Relaxed structures from a DFT study of Te on Si's site next to interstitial O in Si (Fd-3m)

They can include metastable forms, forms that only their symmetry keeps from distorting, and reference structures, such as a clean host or a free molecule. Many lattices were held, and may come from another functional. Learned potentials proposed many of the starting structures, and made any amorphous part.

A supercell with the defect (1 O, 215 Si and 1 Te atoms, charge +1, net moment 1 μB), relaxed in r2SCAN:
217
Lattice="16.3327 0 0 0 0 16.3327 0 -16.3327 0" pbc="T T T"
Si 0.738 -4.795 0.63
Si 6.122 -15.649 0.681
Si 11.49 -15.58 0.677
Si 3.402 -12.927 0.683
Si 8.812 -12.903 0.685
Si 14.271 -12.882 0.7
Si 0.681 -10.202 0.683
Si 6.116 -10.205 0.681
Si 11.556 -10.192 0.685
Si 3.415 -7.5 0.678
Si 8.835 -7.488 0.683
Si 14.296 -7.49 0.676
Si 6.125 -4.764 0.678
Si 11.543 -4.79 0.686
Si 3.408 -2.048 0.656
Si 8.833 -2.036 0.683
Si 0.691 -15.524 0.808
Te 14.118 -2.025 0.853
Si 4.761 -14.29 2.04
Si 2.04 -11.563 2.043
Si 7.466 -11.553 2.049
Si 4.767 -8.849 2.045
Si 10.2 -8.835 2.046
Si 15.652 -8.846 2.044
Si 2.057 -6.139 2.042
Si 7.484 -6.118 2.042
Si 12.938 -6.126 2.034
Si 4.762 -3.399 2.038
Si 10.203 -3.389 2.037
Si 2.044 -0.686 2.032
Si 7.476 -0.675 2.046
Si 10.154 -14.25 2.065
Si 15.619 -14.196 2.113
Si 12.909 -11.54 2.061
Si 15.852 -3.553 2.194
Si 12.676 -0.43 2.295
Si 3.402 -15.654 3.4
Si 8.821 -15.645 3.418
Si 0.681 -12.883 3.45
Si 6.114 -12.925 3.407
Si 11.554 -12.916 3.415
Si 3.404 -10.208 3.404
Si 8.839 -10.2 3.406
Si 14.285 -10.193 3.414
Si 0.683 -7.49 3.401
Si 6.126 -7.484 3.401
Si 11.566 -7.477 3.404
Si 3.404 -4.762 3.399
Si 8.848 -4.76 3.401
Si 14.286 -4.791 3.429
Si 6.12 -2.042 3.403
Si 14.293 -15.58 3.481
Si 0.723 -2.016 3.451
Si 11.488 -2.043 3.483
Si 2.039 -14.291 4.764
Si 7.468 -14.282 4.774
Si 12.903 -14.249 4.815
Si 4.758 -11.567 4.768
Si 10.196 -11.557 4.773
Si 15.64 -11.542 4.791
Si 2.044 -8.848 4.762
Si 7.483 -8.842 4.765
Si 12.924 -8.836 4.769
Si 4.767 -6.124 4.759
Si 10.208 -6.118 4.762
Si 15.662 -6.141 4.78
Si 2.063 -3.408 4.786
Si 7.486 -3.399 4.76
Si 12.934 -3.391 4.766
Si 4.762 -0.681 4.765
Si 10.155 -0.661 4.816
Si 15.647 -0.673 4.784
Si 6.114 -15.651 6.131
Si 0.683 -15.646 6.135
Si 11.553 -15.645 6.149
Si 3.401 -12.934 6.127
Si 8.838 -12.926 6.13
Si 0.684 -10.203 6.132
Si 6.124 -10.208 6.125
Si 11.563 -10.201 6.129
Si 3.409 -7.489 6.117
Si 8.848 -7.484 6.123
Si 14.288 -7.491 6.137
Si 0.683 -4.766 6.129
Si 6.132 -4.768 6.117
Si 11.57 -4.762 6.121
Si 3.417 -2.043 6.139
Si 14.289 -2.039 6.138
Si 14.284 -12.904 6.158
Si 8.821 -2.043 6.151
Si 4.758 -14.291 7.492
Si 10.195 -14.282 7.501
Si 15.65 -14.286 7.492
Si 2.042 -11.574 7.486
Si 7.482 -11.566 7.49
Si 12.92 -11.553 7.504
Si 15.652 -8.859 7.483
Si 4.766 -8.848 7.483
Si 10.206 -8.842 7.488
Si 2.05 -6.133 7.477
Si 7.491 -6.125 7.482
Si 12.93 -6.119 7.486
Si 4.782 -3.406 7.48
Si 10.211 -3.4 7.484
Si 15.656 -3.405 7.488
Si 2.046 -0.681 7.487
Si 7.476 -0.674 7.494
Si 12.925 -0.676 7.494
Si 14.291 -15.652 8.848
Si 6.124 -12.933 8.849
Si 3.41 -10.219 8.841
Si 8.847 -10.208 8.847
Si 0.693 -7.514 8.821
Si 6.133 -7.491 8.841
Si 11.57 -7.484 8.845
Si 3.423 -4.778 8.826
Si 8.856 -4.768 8.84
Si 14.294 -4.766 8.847
Si 0.688 -2.048 8.842
Si 6.136 -2.048 8.837
Si 3.4 -15.655 8.853
Si 8.84 -15.651 8.855
Si 0.681 -12.933 8.852
Si 11.563 -12.926 8.856
Si 14.289 -10.206 8.854
Si 11.569 -2.043 8.85
Si 2.037 -14.295 10.217
Si 7.481 -14.29 10.214
Si 12.93 -14.291 10.207
Si 4.766 -11.575 10.209
Si 10.205 -11.567 10.213
Si 15.653 -11.569 10.207
Si 2.05 -8.862 10.197
Si 7.491 -8.849 10.207
Si 12.929 -8.847 10.204
Si 15.657 -6.171 10.161
Si 4.776 -6.133 10.199
Si 10.214 -6.124 10.205
Si 2.065 -3.419 10.176
Si 7.494 -3.404 10.19
Si 12.934 -3.4 10.209
Si 4.79 -0.683 10.183
Si 10.207 -0.68 10.207
Si 15.66 -0.682 10.199
Si 0.723 -4.85 11.481
Si 3.457 -2.069 11.517
Si 0.68 -15.671 11.577
Si 6.119 -15.653 11.572
Si 11.572 -15.654 11.568
Si 3.399 -12.933 11.573
Si 8.846 -12.933 11.57
Si 14.288 -12.928 11.567
Si 0.683 -10.211 11.566
Si 6.133 -10.219 11.565
Si 11.569 -10.206 11.566
Si 3.423 -7.513 11.551
Si 8.856 -7.489 11.564
Si 14.296 -7.498 11.557
Si 6.149 -4.776 11.551
Si 11.573 -4.762 11.568
Si 8.833 -2.038 11.555
Si 14.316 -2.049 11.563
Si 15.701 -3.502 12.801
Si 4.755 -14.293 12.936
Si 10.208 -14.291 12.932
Si 15.656 -14.28 12.932
Si 2.042 -11.567 12.929
Si 7.488 -11.574 12.932
Si 12.928 -11.562 12.929
Si 4.777 -8.862 12.925
Si 15.656 -8.85 12.924
Si 10.212 -8.847 12.929
Si 2.067 -6.16 12.907
Si 7.498 -6.132 12.924
Si 12.932 -6.137 12.915
Si 4.798 -3.419 12.909
Si 10.185 -3.405 12.907
Si 2.115 -0.704 12.858
Si 7.484 -0.678 12.926
Si 12.94 -0.687 12.926
Si 0.913 -2.302 14.061
Si 14.344 -4.794 14.234
Si 11.521 -2.015 14.248
Si 3.396 -15.669 14.294
Si 8.836 -15.643 14.288
Si 14.163 -15.525 14.28
Si 0.672 -12.917 14.296
Si 6.12 -12.93 14.291
Si 11.523 -12.882 14.289
Si 3.405 -10.211 14.289
Si 8.84 -10.201 14.288
Si 14.288 -10.201 14.289
Si 0.695 -7.497 14.279
Si 6.153 -7.513 14.281
Si 11.572 -7.487 14.289
Si 3.494 -4.852 14.251
Si 8.843 -4.762 14.289
Si 6.13 -2.045 14.284
O 16.235 -1.523 15.075
Si 12.777 -3.553 15.451
Si 2.037 -14.279 15.646
Si 10.192 -6.138 15.643
Si 15.664 -6.141 15.642
Si 2.173 -3.506 15.605
Si 7.484 -3.403 15.649
Si 4.773 -0.681 15.646
Si 7.478 -14.285 15.653
Si 12.859 -14.196 15.683
Si 4.762 -11.568 15.651
Si 15.647 -11.553 15.655
Si 10.18 -11.542 15.663
Si 2.048 -8.851 15.65
Si 7.49 -8.858 15.653
Si 12.928 -8.845 15.651
Si 4.813 -6.173 15.651
Si 10.188 -0.671 15.656
Si 15.502 -0.302 15.802

A supercell with the defect (1 O, 63 Si and 1 Te atoms, charge +1, net moment 1 μB), relaxed in r2SCAN:
65
Lattice="10.8884 0 0 0 0 10.8885 0 -10.8885 0" pbc="T T T"
Si 6.178 -4.77 0.632
Si 0.619 -10.136 0.675
Si 8.819 -7.486 0.691
Si 3.399 -7.44 0.682
Si 0.653 -4.78 0.691
Si 8.849 -2.035 0.653
Si 6.135 -10.105 0.784
Te 3.205 -2.045 0.881
Si 2.037 -6.103 2.046
Si 7.482 -6.114 2.039
Si 10.206 -3.377 2.029
Si 7.489 -0.685 2.027
Si 4.739 -8.772 2.079
Si 10.171 -8.819 2.061
Si 4.954 -3.541 2.19
Si 1.787 -0.426 2.297
Si 8.836 -10.22 3.41
Si 0.677 -7.479 3.405
Si 6.133 -7.475 3.415
Si 3.394 -4.782 3.433
Si 8.858 -4.759 3.384
Si 6.169 -2.017 3.439
Si 3.408 -10.135 3.463
Si 0.613 -2.05 3.471
Si 7.482 -8.853 4.762
Si 2.022 -8.819 4.8
Si 4.759 -6.166 4.759
Si 10.215 -6.113 4.755
Si 2.055 -3.377 4.765
Si 7.512 -3.409 4.753
Si 4.769 -0.664 4.761
Si 10.179 -0.679 4.795
Si 6.165 -4.842 6.049
Si 0.677 -10.221 6.137
Si 6.125 -10.213 6.135
Si 8.865 -7.507 6.107
Si 0.699 -4.759 6.112
Si 8.854 -2.062 6.122
Si 3.432 -2.037 6.123
Si 3.393 -7.488 6.154
Si 4.814 -3.49 7.354
Si 7.529 -0.681 7.445
Si 10.211 -8.854 7.489
Si 4.775 -8.839 7.494
Si 7.512 -6.153 7.463
Si 2.044 -6.114 7.488
Si 10.221 -3.411 7.462
Si 2.059 -0.686 7.484
Si 6.343 -2.296 8.627
Si 8.837 -10.21 8.847
Si 3.296 -10.102 8.839
Si 0.666 -7.471 8.838
Si 6.131 -7.477 8.84
Si 3.451 -4.77 8.792
Si 8.921 -4.839 8.811
Si 0.647 -2.017 8.804
O 5.29 -1.604 9.657
Si 1.895 -3.541 10.019
Si 2 -8.769 10.232
Si 7.478 -8.836 10.197
Si 10.213 -6.163 10.216
Si 4.776 -6.11 10.194
Si 7.615 -3.486 10.161
Si 10.21 -0.663 10.201
Si 4.599 -0.347 10.37

A supercell with the defect (1 O, 63 Si and 1 Te atoms, charge +1, net moment 1 μB), relaxed in HSE06:
65
Lattice="10.8884 0 0 0 0 10.8885 0 -10.8885 0" pbc="T T T"
Si 6.177 -4.772 0.632
Si 0.619 -10.137 0.673
Si 8.818 -7.487 0.692
Si 3.398 -7.44 0.683
Si 0.652 -4.78 0.692
Si 8.849 -2.037 0.656
Si 6.135 -10.105 0.788
Te 3.208 -2.049 0.878
Si 2.038 -6.103 2.046
Si 7.482 -6.114 2.039
Si 10.207 -3.378 2.029
Si 7.492 -0.684 2.029
Si 4.739 -8.77 2.079
Si 10.172 -8.821 2.06
Si 4.951 -3.541 2.19
Si 1.79 -0.43 2.292
Si 8.837 -10.22 3.411
Si 0.678 -7.48 3.404
Si 6.133 -7.474 3.416
Si 3.393 -4.782 3.434
Si 8.858 -4.76 3.384
Si 6.17 -2.016 3.439
Si 3.41 -10.136 3.463
Si 0.615 -2.051 3.47
Si 7.482 -8.853 4.763
Si 2.022 -8.82 4.799
Si 4.758 -6.165 4.759
Si 10.217 -6.113 4.755
Si 2.055 -3.377 4.766
Si 7.512 -3.411 4.753
Si 4.77 -0.664 4.762
Si 10.181 -0.679 4.793
Si 6.164 -4.843 6.049
Si 0.677 -10.221 6.137
Si 6.126 -10.213 6.135
Si 8.865 -7.506 6.108
Si 0.699 -4.76 6.114
Si 8.856 -2.064 6.12
Si 3.431 -2.038 6.124
Si 3.393 -7.49 6.154
Si 4.814 -3.489 7.354
Si 7.532 -0.682 7.441
Si 10.211 -8.854 7.489
Si 4.774 -8.84 7.495
Si 7.512 -6.153 7.463
Si 2.044 -6.115 7.489
Si 10.222 -3.412 7.463
Si 2.059 -0.685 7.483
Si 6.343 -2.293 8.625
Si 8.836 -10.21 8.846
Si 3.292 -10.1 8.841
Si 0.664 -7.47 8.838
Si 6.13 -7.478 8.84
Si 3.452 -4.771 8.792
Si 8.919 -4.838 8.813
Si 0.645 -2.015 8.804
O 5.293 -1.589 9.646
Si 1.896 -3.539 10.021
Si 1.998 -8.766 10.233
Si 7.477 -8.836 10.197
Si 10.213 -6.161 10.216
Si 4.776 -6.111 10.194
Si 7.612 -3.484 10.162
Si 10.208 -0.664 10.201
Si 4.597 -0.348 10.373

A supercell with the defect (1 O, 63 Si and 1 Te atoms, charge +1, net moment 1 μB), relaxed in PBEsol:
65
Lattice="10.8884 0 0 0 0 10.8885 0 -10.8885 0" pbc="T T T"
Si 6.177 -4.761 0.624
Si 0.62 -10.132 0.669
Si 8.813 -7.482 0.696
Si 3.403 -7.435 0.678
Si 0.653 -4.781 0.696
Si 8.853 -2.033 0.652
Si 6.144 -10.107 0.777
Te 3.187 -2.036 0.896
Si 2.037 -6.106 2.047
Si 7.474 -6.104 2.039
Si 10.205 -3.377 2.028
Si 7.494 -0.686 2.024
Si 4.741 -8.771 2.068
Si 10.17 -8.819 2.061
Si 4.942 -3.538 2.187
Si 1.766 -0.416 2.317
Si 8.839 -10.224 3.409
Si 0.678 -7.481 3.404
Si 6.134 -7.477 3.411
Si 3.388 -4.782 3.433
Si 8.857 -4.756 3.384
Si 6.168 -2.013 3.435
Si 3.413 -10.13 3.46
Si 0.603 -2.059 3.48
Si 7.485 -8.854 4.757
Si 2.022 -8.818 4.799
Si 4.755 -6.171 4.754
Si 10.217 -6.111 4.753
Si 2.055 -3.377 4.767
Si 7.51 -3.406 4.752
Si 4.77 -0.66 4.757
Si 10.172 -0.683 4.803
Si 6.168 -4.849 6.04
Si 0.68 -10.225 6.135
Si 6.124 -10.206 6.13
Si 8.868 -7.508 6.104
Si 0.697 -4.757 6.113
Si 8.839 -2.06 6.136
Si 3.433 -2.034 6.119
Si 3.387 -7.484 6.159
Si 4.817 -3.489 7.341
Si 10.217 -8.854 7.485
Si 4.778 -8.834 7.489
Si 7.515 -6.152 7.459
Si 2.042 -6.105 7.495
Si 10.222 -3.408 7.464
Si 2.063 -0.686 7.481
Si 7.516 -0.667 7.456
Si 6.346 -2.304 8.627
Si 8.84 -10.203 8.846
Si 3.306 -10.106 8.832
Si 0.671 -7.476 8.837
Si 6.134 -7.474 8.835
Si 3.459 -4.76 8.791
Si 8.932 -4.848 8.808
Si 0.649 -2.012 8.804
O 5.267 -1.676 9.698
Si 1.897 -3.537 10.027
Si 2.011 -8.771 10.231
Si 7.481 -8.83 10.193
Si 10.22 -6.169 10.219
Si 4.781 -6.107 10.189
Si 7.629 -3.489 10.159
Si 10.212 -0.66 10.199
Si 4.601 -0.361 10.373

A supercell with the defect (1 O, 63 Si and 1 Te atoms, charge +1, net moment 1 μB), relaxed in RPBE:
65
Lattice="10.8884 0 0 0 0 10.8885 0 -10.8885 0" pbc="T T T"
Si 6.179 -4.765 0.625
Si 0.618 -10.13 0.668
Si 8.814 -7.484 0.695
Si 3.402 -7.436 0.679
Si 0.652 -4.781 0.693
Si 8.853 -2.034 0.652
Si 6.142 -10.105 0.781
Te 3.184 -2.043 0.901
Si 2.037 -6.105 2.046
Si 7.477 -6.107 2.039
Si 10.206 -3.377 2.028
Si 7.493 -0.685 2.024
Si 4.74 -8.77 2.072
Si 10.17 -8.819 2.061
Si 4.949 -3.543 2.188
Si 1.765 -0.409 2.316
Si 8.838 -10.222 3.409
Si 0.678 -7.48 3.403
Si 6.134 -7.475 3.413
Si 3.391 -4.783 3.433
Si 8.858 -4.757 3.383
Si 6.17 -2.014 3.435
Si 3.413 -10.129 3.462
Si 0.605 -2.055 3.478
Si 7.484 -8.853 4.759
Si 2.022 -8.818 4.8
Si 4.755 -6.17 4.757
Si 10.217 -6.112 4.753
Si 2.056 -3.377 4.765
Si 7.511 -3.408 4.752
Si 4.771 -0.662 4.757
Si 10.173 -0.68 4.802
Si 6.168 -4.847 6.041
Si 0.679 -10.222 6.136
Si 6.125 -10.208 6.131
Si 8.868 -7.507 6.104
Si 0.699 -4.758 6.111
Si 8.845 -2.062 6.131
Si 3.433 -2.035 6.119
Si 3.389 -7.487 6.158
Si 4.816 -3.49 7.343
Si 10.215 -8.853 7.487
Si 4.777 -8.837 7.492
Si 7.514 -6.153 7.459
Si 2.043 -6.108 7.492
Si 10.223 -3.409 7.463
Si 2.063 -0.686 7.481
Si 7.522 -0.67 7.45
Si 6.349 -2.302 8.624
Si 8.84 -10.205 8.846
Si 3.302 -10.103 8.835
Si 0.669 -7.472 8.836
Si 6.133 -7.476 8.836
Si 3.458 -4.764 8.789
Si 8.93 -4.846 8.807
Si 0.649 -2.013 8.803
O 5.27 -1.659 9.69
Si 1.896 -3.542 10.022
Si 2.006 -8.768 10.23
Si 7.48 -8.833 10.194
Si 10.216 -6.168 10.219
Si 4.779 -6.109 10.19
Si 7.627 -3.489 10.159
Si 10.211 -0.662 10.199
Si 4.593 -0.355 10.38
